Relaxed point defects in InAlN2 (Pmc21)

Each is one defect in a periodic cell, named by the atoms that it adds and removes. Nearby atoms may have rearranged, and its site needn't be the most stable one. Unless it was free, the lattice is the bulk crystal's, which may come from another functional.

Cd in place of one Al atom (Al15CdIn16N32, charge +1, atomic moments summing to 1.5 μB), loosely relaxed in HSE06:
64
Lattice="-6.5874 5.7712 5.372 -6.5874 5.7712 -5.372 -6.5874 -5.7712 5.372" pbc="T T T"
In -6.61 4.669 -2.716
In -9.877 4.773 -2.677
N -9.918 6.865 -2.17
N -8.267 3.647 -1.885
N -4.941 3.67 -1.897
In -9.821 0.97 -0.053
In -6.579 1.02 -0.009
In -3.305 1.02 -0.011
Al -8.246 3.81 -0.009
Al -4.942 3.814 -0.014
Al -11.53 3.866 -0.04
In -13.172 6.806 -0.001
In -9.89 6.806 0.002
Al -11.53 9.582 -0.019
N -11.527 2.066 0.53
N -13.174 4.697 0.501
N -9.886 4.696 0.502
N -6.592 4.667 0.503
N -13.183 10.437 0.491
N -8.236 2.108 0.786
N -4.942 2.114 0.785
N -11.531 7.89 0.799
In -9.853 -1.104 2.658
In -6.6 -0.999 2.7
Al -14.905 1.978 2.659
Cd -11.516 1.971 2.74
Al -8.159 1.97 2.658
Al -4.942 1.969 2.665
In -6.586 4.738 2.677
In -13.207 4.814 2.673
In -9.86 4.804 2.674
Al -14.83 7.733 2.667
Al -11.53 7.732 2.677
N -16.467 6.847 3.149
N -6.553 1.094 3.201
N -13.189 6.901 3.189
N -9.873 6.893 3.188
N -13.441 0.933 3.27
N -9.622 0.925 3.26
N -8.203 -2.135 3.491
N -4.943 -2.101 3.459
N -14.818 3.672 3.468
N -8.246 3.666 3.467
N -4.943 3.664 3.474
N -11.54 3.921 3.571
In -6.649 -4.8 5.32
Al -8.226 -1.962 5.364
In -13.19 1.002 5.438
In -9.868 0.999 5.429
Al -14.813 3.812 5.355
Al -8.25 3.81 5.353
Al -11.536 3.873 5.417
N -9.88 -1.106 5.876
N -16.467 4.665 5.864
N -13.202 4.7 5.912
N -9.865 4.699 5.906
N -11.529 2.12 6.149
N -8.235 -3.665 6.161
N -14.832 2.117 6.164
N -8.229 2.117 6.162
In -9.89 -1.03 8.049
Al -14.815 1.957 8.04
Al -11.528 1.96 8.048
N -13.176 1.072 8.521

Cd in place of one Al atom (Al15CdIn16N32, atomic moments summing to 0.7 μB), relaxed in HSE06:
64
Lattice="-6.5874 5.7712 5.372 -6.5874 5.7712 -5.372 -6.5874 -5.7712 5.372" pbc="T T T"
In -6.62 4.693 -2.689
In -9.865 4.777 -2.674
N -9.932 6.87 -2.172
N -8.27 3.635 -1.875
N -4.942 3.667 -1.892
Al -11.529 3.902 -0.056
In -9.807 0.969 -0.04
In -6.581 1.02 -0.008
In -3.304 1.021 -0.008
Al -8.242 3.808 -0.005
Al -4.942 3.81 -0.011
In -9.881 6.813 -0.002
Al -11.529 9.581 -0.012
N -11.528 2.094 0.473
N -13.178 4.702 0.499
N -9.881 4.703 0.499
N -6.589 4.662 0.513
N -13.178 10.438 0.501
N -8.231 2.108 0.8
N -4.942 2.109 0.789
N -11.53 7.886 0.801
In -9.851 -1.078 2.682
In -6.607 -0.995 2.698
Al -14.889 1.947 2.683
Al -8.171 1.949 2.683
Al -4.943 1.965 2.674
In -6.585 4.737 2.679
In -13.205 4.797 2.681
In -9.854 4.798 2.681
Al -14.831 7.732 2.675
Al -11.53 7.734 2.681
Cd -11.531 1.912 2.77
N -6.542 1.098 3.2
N -16.472 6.843 3.159
N -13.19 6.896 3.192
N -9.869 6.897 3.192
N -13.431 0.941 3.253
N -9.631 0.941 3.252
N -8.202 -2.136 3.497
N -4.942 -2.098 3.45
N -14.824 3.66 3.477
N -8.235 3.661 3.477
N -4.942 3.666 3.48
N -11.529 3.94 3.55
In -6.664 -4.802 5.335
Al -8.23 -1.963 5.366
In -13.201 0.997 5.394
In -9.859 0.997 5.394
In -6.591 1.041 5.37
Al -14.813 3.809 5.361
Al -8.245 3.809 5.362
Al -11.529 3.863 5.391
N -9.882 -1.109 5.885
N -16.468 4.666 5.872
N -13.197 4.699 5.908
N -9.862 4.699 5.908
N -11.53 2.113 6.137
N -8.24 -3.663 6.171
N -14.827 2.118 6.174
N -8.232 2.118 6.174
Al -14.815 1.962 8.046
Al -11.529 1.96 8.034
In -9.886 -1.035 8.051
N -13.174 1.072 8.533

Cd in place of one Al atom (Al15CdIn16N32, charge -1), relaxed in HSE06:
64
Lattice="-6.5874 5.7712 5.372 -6.5874 5.7712 -5.372 -6.5874 -5.7712 5.372" pbc="T T T"
In -6.618 4.71 -2.69
In -9.86 4.788 -2.672
N -9.933 6.882 -2.177
N -8.264 3.631 -1.878
N -4.943 3.665 -1.895
Al -11.529 3.823 -0.077
In -9.856 1.002 -0.035
In -6.591 1.014 -0.017
In -3.296 1.014 -0.017
Al -8.239 3.805 -0.008
Al -4.942 3.805 -0.01
In -9.882 6.804 -0.009
Al -11.53 9.583 -0.01
N -11.53 2.094 0.52
N -13.176 4.693 0.484
N -9.884 4.694 0.485
N -6.585 4.658 0.516
N -13.177 10.444 0.495
N -8.23 2.105 0.799
N -4.943 2.099 0.78
N -11.531 7.882 0.797
In -9.854 -1.061 2.682
In -6.613 -0.983 2.7
Al -14.878 1.945 2.686
Cd -11.53 1.927 2.704
Al -8.182 1.944 2.685
Al -4.942 1.97 2.666
In -6.589 4.744 2.681
In -13.19 4.779 2.666
In -9.871 4.78 2.666
Al -14.833 7.731 2.669
Al -11.53 7.732 2.678
N -16.465 6.843 3.146
N -6.539 1.111 3.194
N -13.19 6.888 3.181
N -9.87 6.889 3.182
N -13.443 0.939 3.285
N -9.617 0.94 3.286
N -4.943 -2.066 3.414
N -8.208 -2.14 3.496
N -14.821 3.664 3.476
N -8.24 3.664 3.475
N -4.943 3.669 3.48
N -11.53 3.941 3.572
In -6.615 -4.769 5.337
Al -8.235 -1.967 5.366
In -13.197 1.001 5.397
In -9.864 1 5.397
In -6.591 1.032 5.362
Al -14.82 3.815 5.361
Al -8.24 3.813 5.36
Al -11.53 3.859 5.402
N -9.887 -1.113 5.889
N -16.472 4.674 5.868
N -13.203 4.698 5.91
N -9.857 4.697 5.91
N -11.53 2.112 6.148
N -8.242 -3.668 6.171
N -14.835 2.122 6.17
N -8.226 2.121 6.17
Al -14.815 1.96 8.041
Al -11.531 1.969 8.047
In -9.884 -1.028 8.054
N -13.183 1.072 8.519
